Relaxed structures from a DFT study of CHCHCHCCH adsorbed on Si-terminated NbSi2(10-12)

They can include metastable forms and reference structures, such as a clean host or a free molecule. Learned potentials proposed many of the starting structures, and made any amorphous part.

A slab (C5H4Nb27Si60), relaxed in rev-vdW-DF2 with the first 45 atoms held:
96
Lattice="14.3393 0 0 -4.658 10.7008 0 0 0 25" pbc="T T F"
Si 10.837 1.617 6
Si 6.56 2.243 6.037
Si -0.275 5.184 6
Si 9.787 5.81 6.037
Si 2.952 8.751 6
Si -1.325 9.377 6.037
Si 13.782 0.504 6.487
Si 2.67 4.071 6.487
Si 5.897 7.638 6.487
Nb 8.364 0.541 6.881
Si 4.105 1.081 6.863
Nb 11.592 4.108 6.881
Si 7.332 4.648 6.863
Nb 0.479 7.674 6.881
Si 10.559 8.215 6.863
Nb 0.284 2.986 7.313
Nb 3.511 6.553 7.313
Nb 6.738 10.12 7.313
Nb 1.702 0.082 7.744
Nb 4.929 3.648 7.744
Nb 8.156 7.215 7.744
Si 9.119 3.031 7.763
Si -1.993 6.598 7.763
Si 1.234 10.165 7.763
Si 12.238 1.901 8.138
Si 1.126 5.468 8.138
Si 4.353 9.035 8.138
Si 6.803 2.023 8.588
Si 2.526 2.649 8.626
Si 10.03 5.59 8.588
Si 5.753 6.216 8.626
Si -1.082 9.157 8.588
Si 8.981 9.783 8.626
Si 9.748 0.911 9.076
Si -1.364 4.478 9.076
Si 1.863 8.045 9.076
Nb 4.331 0.947 9.47
Si 0.071 1.487 9.451
Nb 7.558 4.514 9.47
Si 3.298 5.054 9.451
Nb 10.785 8.081 9.47
Si 6.525 8.621 9.451
Nb 10.589 3.393 9.901
Nb -0.523 6.96 9.901
Nb 2.704 10.526 9.901
Nb 12.005 0.491 10.304
Si 5.095 3.421 10.323
Nb 0.89 4.061 10.309
Si 8.329 6.989 10.329
Nb 4.125 7.628 10.309
Si -2.807 10.553 10.319
Si 11.439 5.869 10.7
Si 0.334 9.438 10.709
Si 8.218 2.293 10.8
Si 2.714 2.419 11.201
Si 12.838 3.057 11.171
Si 1.724 6.638 11.182
Si 4.95 10.23 11.195
Si 5.972 5.987 11.258
Si 9.184 9.569 11.263
Si 5.73 1.325 11.693
Si 8.92 4.892 11.74
Si -2.181 8.471 11.714
Nb 0.316 1.378 12.041
Nb 3.526 4.942 12.026
Nb 6.752 8.52 12.022
Si 10.453 1.943 12.138
Si -0.633 5.464 12.212
Si 2.576 9.02 12.196
Nb 3.363 0.21 12.394
Nb 9.816 7.344 12.416
Nb 6.567 3.753 12.481
Si 12.24 0.261 12.927
Si 1.181 3.778 12.943
Nb 11.216 4.466 12.856
Si 4.374 7.302 12.934
Nb 0.078 8.005 12.863
Nb 7.958 0.888 13.02
Si 4.093 2.638 13.181
Si -3.694 9.766 13.229
Si 7.457 6.346 13.264
Si 12.885 2.653 13.574
Si 1.66 6.136 13.576
Si -2.188 6.856 13.582
Si 4.879 9.608 13.551
Si 1.001 10.35 13.556
Si 9.246 3.411 14.109
C 6.77 5.08 14.416
C 7.475 3.865 14.627
H 5.811 5.232 14.924
C 9.087 1.765 14.961
C 6.871 2.655 15.093
H 9.91 1.143 15.306
C 7.757 1.555 15.377
H 5.836 2.632 15.454
H 7.43 0.737 16.021

A slab (C5H4Nb27Si60), relaxed in rev-vdW-DF2 with the first 45 atoms held:
96
Lattice="14.3393 0 0 -4.658 10.7008 0 0 0 25" pbc="T T F"
Si 10.837 1.617 6
Si 6.56 2.243 6.037
Si -0.275 5.184 6
Si 9.787 5.81 6.037
Si 2.952 8.751 6
Si -1.325 9.377 6.037
Si 13.782 0.504 6.487
Si 2.67 4.071 6.487
Si 5.897 7.638 6.487
Nb 8.364 0.541 6.881
Si 4.105 1.081 6.863
Nb 11.592 4.108 6.881
Si 7.332 4.648 6.863
Nb 0.479 7.674 6.881
Si 10.559 8.215 6.863
Nb 0.284 2.986 7.313
Nb 3.511 6.553 7.313
Nb 6.738 10.12 7.313
Nb 1.702 0.082 7.744
Nb 4.929 3.648 7.744
Nb 8.156 7.215 7.744
Si 9.119 3.031 7.763
Si -1.993 6.598 7.763
Si 1.234 10.165 7.763
Si 12.238 1.901 8.138
Si 1.126 5.468 8.138
Si 4.353 9.035 8.138
Si 6.803 2.023 8.588
Si 2.526 2.649 8.626
Si 10.03 5.59 8.588
Si 5.753 6.216 8.626
Si -1.082 9.157 8.588
Si 8.981 9.783 8.626
Si 9.748 0.911 9.076
Si -1.364 4.478 9.076
Si 1.863 8.045 9.076
Nb 4.331 0.947 9.47
Si 0.071 1.487 9.451
Nb 7.558 4.514 9.47
Si 3.298 5.054 9.451
Nb 10.785 8.081 9.47
Si 6.525 8.621 9.451
Nb 10.589 3.393 9.901
Nb -0.523 6.96 9.901
Nb 2.704 10.526 9.901
Nb 12.006 0.486 10.313
Si 5.09 3.437 10.321
Nb 0.893 4.049 10.3
Nb 4.114 7.622 10.287
Si -2.795 10.553 10.323
Si 8.305 6.979 10.396
Si 8.223 2.283 10.701
Si 11.44 5.864 10.721
Si 0.321 9.44 10.7
Si 2.733 2.426 11.247
Si 12.836 3.038 11.15
Si 1.731 6.624 11.16
Si 9.189 9.551 11.228
Si 4.95 10.202 11.175
Si 5.987 6.041 11.33
Si 8.945 4.845 11.647
Si 5.701 1.315 11.702
Si -2.191 8.421 11.727
Nb 0.314 1.388 12.035
Nb 3.541 4.939 12.039
Nb 6.75 8.555 12.035
Si 10.431 1.907 12.184
Si -0.632 5.435 12.159
Si 2.563 9.012 12.184
Nb 3.359 0.194 12.407
Nb 6.595 3.76 12.424
Nb 9.737 7.339 12.675
Nb 7.948 0.841 12.834
Nb 0.092 8.002 12.836
Si 12.246 0.301 12.928
Si 1.169 3.791 12.936
Nb 11.199 4.451 12.884
Si 4.337 7.334 12.91
Si -3.642 9.835 13.142
Si 4.209 2.626 13.2
Si 12.919 2.691 13.554
Si 1.707 6.161 13.558
Si -2.074 6.819 13.593
Si 4.812 9.653 13.568
Si 1.027 10.41 13.591
Si 8.808 3.09 13.728
Si 7.603 5.75 13.732
C 7.753 7.595 13.986
H 6.926 8.343 14.1
C 9.297 5.577 14.6
C 9.847 4.261 14.734
C 8.86 7.913 14.848
C 9.712 6.823 15.15
H 8.962 8.89 15.326
H 10.5 3.987 15.57
H 10.571 6.939 15.816

A slab (C5H4Nb27Si60), relaxed in rev-vdW-DF2 with the first 45 atoms held:
96
Lattice="14.3393 0 0 -4.658 10.7008 0 0 0 25" pbc="T T F"
Si 10.837 1.617 6
Si 6.56 2.243 6.037
Si -0.275 5.184 6
Si 9.787 5.81 6.037
Si 2.952 8.751 6
Si -1.325 9.377 6.037
Si 13.782 0.504 6.487
Si 2.67 4.071 6.487
Si 5.897 7.638 6.487
Nb 8.364 0.541 6.881
Si 4.105 1.081 6.863
Nb 11.592 4.108 6.881
Si 7.332 4.648 6.863
Nb 0.479 7.674 6.881
Si 10.559 8.215 6.863
Nb 0.284 2.986 7.313
Nb 3.511 6.553 7.313
Nb 6.738 10.12 7.313
Nb 1.702 0.082 7.744
Nb 4.929 3.648 7.744
Nb 8.156 7.215 7.744
Si 9.119 3.031 7.763
Si -1.993 6.598 7.763
Si 1.234 10.165 7.763
Si 12.238 1.901 8.138
Si 1.126 5.468 8.138
Si 4.353 9.035 8.138
Si 6.803 2.023 8.588
Si 2.526 2.649 8.626
Si 10.03 5.59 8.588
Si 5.753 6.216 8.626
Si -1.082 9.157 8.588
Si 8.981 9.783 8.626
Si 9.748 0.911 9.076
Si -1.364 4.478 9.076
Si 1.863 8.045 9.076
Nb 4.331 0.947 9.47
Si 0.071 1.487 9.451
Nb 7.558 4.514 9.47
Si 3.298 5.054 9.451
Nb 10.785 8.081 9.47
Si 6.525 8.621 9.451
Nb 10.589 3.393 9.901
Nb -0.523 6.96 9.901
Nb 2.704 10.526 9.901
Nb 12.012 0.488 10.293
Si 5.071 3.42 10.311
Nb 0.889 4.062 10.318
Si 8.33 6.992 10.312
Nb 4.125 7.627 10.306
Si -2.799 10.558 10.32
Si 8.218 2.307 10.7
Si 11.448 5.866 10.721
Si 0.338 9.427 10.71
Si 4.952 10.169 11.135
Si 2.731 2.429 11.211
Si 12.839 3.068 11.187
Si 1.722 6.65 11.198
Si 9.185 9.565 11.247
Si 5.96 6 11.274
Si 5.723 1.325 11.695
Si -2.174 8.47 11.716
Si 8.892 4.876 11.776
Nb 0.314 1.382 12.041
Nb 3.533 4.952 12.031
Nb 6.771 8.512 12.022
Si 10.471 1.873 12.172
Si -0.646 5.459 12.217
Si 2.538 9.051 12.222
Nb 3.352 0.222 12.41
Nb 6.556 3.759 12.425
Nb 9.82 7.336 12.399
Si 12.276 0.232 12.918
Nb 8 0.877 12.866
Nb 11.184 4.445 12.875
Si 4.371 7.402 12.927
Nb 0.078 8.022 12.867
Si 1.207 3.764 12.968
Si 4.064 2.663 13.23
Si -3.691 9.774 13.205
Si 7.478 6.309 13.254
Si 5.092 9.843 13.534
Si 12.791 2.595 13.585
Si 1.631 6.113 13.588
Si -2.196 6.84 13.583
Si 8.882 3.257 13.696
Si 0.947 10.459 13.661
C 6.774 5.081 14.455
C 7.341 3.813 14.702
C 6.886 0.535 14.849
H 5.862 5.353 15.005
H 2.533 10.312 15.375
C 6.801 2.952 15.738
C 6.683 1.587 15.828
H 6.465 3.506 16.624
H 6.41 1.232 16.832
